Relaxed structures: Pm-3n V3Si(100) on I4/m Nb4N5(001)

2 cells of V3Si(100) on 1 of Nb4N5(001), with [01-1] along [100]; the film is strained by +3.9% and +3.9% in the plane and −2.9% along its normal. The learned potential PET-MAD placed the film on the substrate, for up to three pairs of terminations. DFT then relaxed up to 6 Å on each side of the interface, with the rest of the substrate held and the rest of the film rigid, and the same atoms of each slab alone.

The interface (30 N, 24 Nb, 10 Si and 30 V atoms), relaxed in r2SCAN+rVV10:
94
Lattice="6.8657 0 0 0 6.8657 0 0 0 35.84" pbc="T T F"
N 3.435 3.432 6.738
N 4.706 0.683 6.877
N 0.688 2.154 6.876
N 6.184 4.706 6.875
N 2.157 6.18 6.877
Nb 2.656 1.38 7.066
Nb 5.489 2.652 7.067
Nb 1.38 4.209 7.07
Nb 4.21 5.482 7.071
N 2.782 1.382 9.032
N 5.482 2.782 9.031
N 1.383 4.081 9.034
N 4.085 5.483 9.033
Nb 4.92 0.678 9.059
Nb 0.677 1.942 9.056
Nb 6.19 4.92 9.053
Nb 1.946 6.186 9.056
N 0.002 6.863 9.086
N 4.749 0.644 11.201
Nb 2.713 1.474 11.186
N 0.649 2.121 11.201
Nb 5.387 2.711 11.185
N 3.434 3.43 11.202
Nb 1.478 4.153 11.188
N 6.215 4.747 11.199
Nb 4.15 5.386 11.187
N 2.114 6.22 11.201
N 2.797 1.342 13.276
N 5.541 2.789 13.325
N 1.325 4.075 13.327
N 4.069 5.522 13.277
N 0 -0.001 13.359
Nb 4.904 0.713 13.391
Nb 0.712 1.941 13.402
Nb 6.153 4.923 13.402
Nb 1.961 6.152 13.39
Nb 2.691 1.421 15.405
Nb 5.367 2.699 15.448
Nb 1.501 4.163 15.449
Nb 4.175 5.447 15.406
N 4.761 0.624 15.533
N 0.632 2.139 15.513
N 3.434 3.433 15.505
N 6.234 4.725 15.512
N 2.105 6.24 15.531
N 0.001 6.864 17.488
N 2.793 1.531 17.551
N 4.075 5.332 17.554
Nb 4.761 0.729 17.704
Nb 0.768 2.002 17.69
Nb 6.097 4.863 17.689
Nb 2.107 6.134 17.697
N 5.433 2.762 17.78
N 1.435 4.102 17.78
V 3.436 3.425 18.301
V 0.007 0.002 19.424
V 5.839 2.627 19.816
V 1.036 4.24 19.815
Si 1.651 1.707 20.296
Si 5.23 5.161 20.298
V 2.566 6.087 20.347
V 4.314 0.782 20.351
V 3.439 3.434 21.057
V 0.008 0 21.495
V 2.624 0.848 22.484
Si 5.14 1.805 22.477
V 0.849 2.613 22.489
V 6.034 4.256 22.489
Si 1.742 5.064 22.475
V 4.255 6.019 22.484
V 0.006 0 23.619
V 3.439 3.433 23.571
V 4.275 0.833 24.742
Si 1.725 1.715 24.744
V 6.038 2.599 24.745
V 0.842 4.266 24.742
Si 5.157 5.148 24.744
V 2.605 6.032 24.745
V 0.005 0.004 25.898
V 3.438 3.437 25.898
V 2.598 0.842 26.967
Si 5.153 1.716 27.014
V 0.847 2.592 26.956
V 6.031 4.275 26.967
Si 1.72 5.149 27.014
V 4.28 6.025 26.956
V 0.003 0.003 28.232
V 3.436 3.436 28.232
V 4.185 0.755 29.169
Si 1.715 1.726 29.207
V 6.107 2.694 29.168
V 0.752 4.188 29.169
Si 5.148 5.159 29.207
V 2.674 6.127 29.168

The strained slab of Pm-3n V3Si(100) alone (10 Si and 30 V atoms), relaxed in r2SCAN+rVV10:
40
Lattice="6.8657 0 0 0 6.8657 0 0 0 23.04" pbc="T T F"
V 0.007 0.005 6.471
V 3.449 3.429 6.471
Si 1.729 1.716 7.488
Si 5.162 5.149 7.488
V 4.31 0.865 7.596
V 6.012 2.568 7.596
V 0.877 4.298 7.596
V 2.58 6.001 7.597
V 0.012 0 8.54
V 3.444 3.433 8.54
V 2.628 0.817 9.762
Si 5.161 1.717 9.82
V 0.828 2.617 9.761
V 6.061 4.249 9.762
Si 1.728 5.15 9.82
V 4.261 6.05 9.761
V 0.01 0 10.955
V 3.443 3.433 10.955
V 4.279 0.832 12.038
Si 1.729 1.714 12.04
V 6.042 2.599 12.041
V 0.846 4.265 12.038
Si 5.161 5.147 12.04
V 2.609 6.031 12.041
V 0.009 0.003 13.194
V 3.442 3.436 13.194
V 2.602 0.841 14.263
Si 5.157 1.715 14.31
V 0.851 2.591 14.252
V 6.035 4.274 14.263
Si 1.724 5.148 14.31
V 4.284 6.024 14.252
V 0.007 0.003 15.528
V 3.44 3.435 15.528
V 4.189 0.754 16.465
Si 1.719 1.725 16.503
V 6.111 2.694 16.464
V 0.756 4.187 16.465
Si 5.152 5.158 16.503
V 2.678 6.126 16.464

The interface (30 N, 24 Nb, 10 Si and 30 V atoms), relaxed in r2SCAN+rVV10:
94
Lattice="6.8657 0 0 0 6.8657 0 0 0 35.84" pbc="T T F"
N 3.435 3.432 6.515
N 4.706 0.683 6.654
N 0.688 2.154 6.652
N 6.184 4.706 6.652
N 2.157 6.18 6.653
Nb 2.656 1.38 6.843
Nb 5.489 2.652 6.843
Nb 1.38 4.209 6.847
Nb 4.21 5.482 6.848
Nb 4.92 0.678 8.836
N 2.782 1.382 8.808
Nb 0.677 1.942 8.833
N 5.482 2.782 8.807
N 1.383 4.081 8.81
Nb 6.19 4.92 8.829
N 4.085 5.483 8.809
Nb 1.946 6.186 8.832
N 0.002 6.863 8.863
N 4.749 0.644 10.977
Nb 2.713 1.474 10.963
N 0.649 2.121 10.977
Nb 5.387 2.711 10.961
N 3.434 3.43 10.979
Nb 1.478 4.153 10.964
N 6.215 4.747 10.976
Nb 4.15 5.386 10.963
N 2.114 6.22 10.977
N 0.003 0.009 13.133
N 2.802 1.338 13.077
N 5.549 2.785 13.098
N 1.324 4.075 13.079
Nb 6.152 4.92 13.143
N 4.076 5.531 13.069
Nb 4.909 0.726 13.156
Nb 0.733 1.955 13.164
Nb 1.954 6.145 13.159
Nb 2.7 1.522 15.2
N 3.447 3.443 15.231
Nb 1.488 4.166 15.239
N 6.234 4.758 15.247
Nb 4.154 5.394 15.211
N 4.753 0.648 15.264
N 0.639 2.139 15.306
Nb 5.422 2.699 15.304
N 2.124 6.244 15.277
N 0.073 0.062 17.338
Nb 4.876 0.645 17.403
N 2.779 1.403 17.373
N 5.491 2.745 17.438
N 1.349 4.157 17.377
Nb 6.16 4.978 17.363
N 4.083 5.398 17.377
Nb 2.107 6.192 17.417
Nb 0.711 2.071 17.535
V 3.851 4.282 18.999
Si 2.865 1.557 19.223
V 1.477 4.562 19.278
V 0.09 0.162 19.409
V 5.409 2.288 19.403
Si 6.048 4.72 19.878
V 4.335 6.498 20.248
V 0.875 2.646 20.461
V 1.886 0.292 21.462
Si 6.082 1.121 21.634
V 3.549 2.037 21.612
Si 2.734 4.608 21.567
V 5.212 3.646 21.762
V 0.211 5.505 21.793
V 4.419 6.315 22.722
V 0.943 2.887 22.792
V 0.143 0.286 23.902
Si 2.674 1.135 23.872
V 5.183 2.003 23.884
V 3.533 3.691 23.88
Si 6.089 4.6 23.95
V 1.82 5.5 23.877
V 0.955 2.873 25.019
V 4.388 6.306 25.019
Si 6.102 1.161 26.108
Si 2.669 4.594 26.108
V 1.781 0.27 26.159
V 3.561 2.054 26.158
V 5.214 3.703 26.159
V 0.128 5.486 26.158
V 0.959 2.879 27.398
V 4.392 6.312 27.398
V 0.098 0.301 28.32
V 5.248 2.02 28.322
V 3.531 3.734 28.32
V 1.815 5.453 28.322
Si 2.673 1.161 28.429
Si 6.106 4.594 28.429
V 0.963 2.883 29.401
V 4.396 6.316 29.401

The strained slab of Pm-3n V3Si(100) alone (10 Si and 30 V atoms), relaxed in r2SCAN+rVV10:
40
Lattice="6.8657 0 0 0 6.8657 0 0 0 23.04" pbc="T T F"
Si 2.687 1.226 6.479
V 3.378 3.969 6.546
Si 6.12 4.658 6.479
V 1.998 5.348 6.545
V 0.113 0.366 6.606
V 5.26 2.084 6.606
V 0.874 2.846 7.4
V 4.5 6.472 7.397
V 1.791 0.344 8.723
V 3.578 2.103 8.725
V 5.237 3.763 8.723
V 0.131 5.55 8.725
Si 6.117 1.223 8.788
Si 2.682 4.654 8.829
V 0.949 2.921 9.852
V 4.418 6.39 9.851
V 0.13 0.344 11.003
Si 2.684 1.223 10.992
V 5.238 2.103 11.002
V 3.571 3.77 11.007
Si 6.117 4.656 10.992
V 1.798 5.543 11.007
V 0.967 2.937 12.129
V 4.4 6.37 12.129
Si 6.114 1.224 13.217
Si 2.682 4.657 13.217
V 1.794 0.333 13.268
V 3.573 2.117 13.268
V 5.226 3.766 13.268
V 0.14 5.55 13.268
V 0.972 2.943 14.507
V 4.405 6.376 14.507
V 0.11 0.364 15.43
V 5.26 2.084 15.432
V 3.543 3.797 15.43
V 1.827 5.516 15.432
Si 2.685 1.225 15.538
Si 6.118 4.658 15.538
V 0.975 2.947 16.51
V 4.408 6.38 16.51
